Relaxed structures: Fm-3m YH2(111) on Fm-3m CoSi2(111)

1 cell of YH2(111) on 1 of CoSi2(111), with [01-1] along [10-1]; the film is strained by +2.2% and +2.2% in the plane and −0.6% along its normal. The learned potential PET-MAD placed the film on the substrate, for up to three pairs of terminations. DFT then relaxed up to 6 Å on each side of the interface, with the rest of the substrate held and the rest of the film rigid, and the same atoms of each slab alone.

The interface (4 Co, 8 H, 8 Si and 4 Y atoms), relaxed in r2SCAN+rVV10:
24
Lattice="3.7533 0 0 -1.8766 3.2504 0 0 0 35.84" pbc="T T F"
Si -0.005 2.168 6.906
Co 1.873 3.248 7.523
Si 1.873 1.083 8.3
Si 3.75 0.001 9.823
Co 1.87 1.084 10.596
Si -0.003 2.168 11.363
Si 1.884 1.075 12.892
Co 0.008 2.158 13.667
Si -1.865 3.239 14.421
Si 0.017 2.151 15.914
Co -1.859 3.234 16.769
Si 1.893 1.067 17.264
Y 0.008 2.153 19.271
H -1.867 3.236 19.917
H 1.886 1.069 20.323
H 0.012 2.148 21.508
Y -1.862 3.229 22.16
H 1.889 1.064 22.887
H 1.887 3.23 24.386
Y 1.89 1.063 25.112
H 0.011 2.146 25.857
H 1.886 1.058 27.411
Y 0.013 2.146 28.044
H 1.884 3.235 28.946

The strained slab of Fm-3m YH2(111) alone (8 H and 4 Y atoms), relaxed in r2SCAN+rVV10:
12
Lattice="3.7533 0 0 -1.8766 3.2504 0 0 0 24" pbc="T T F"
H 1.885 1.034 6.727
Y 0.011 2.116 7.644
H 1.886 3.201 8.22
H 0.006 2.119 9.804
Y 1.88 3.204 10.508
H 1.884 1.035 11.262
H 1.875 3.207 12.76
Y 1.879 1.04 13.486
H -0.001 2.122 14.231
H 1.875 1.035 15.785
Y 0.002 2.122 16.419
H 1.872 3.212 17.32
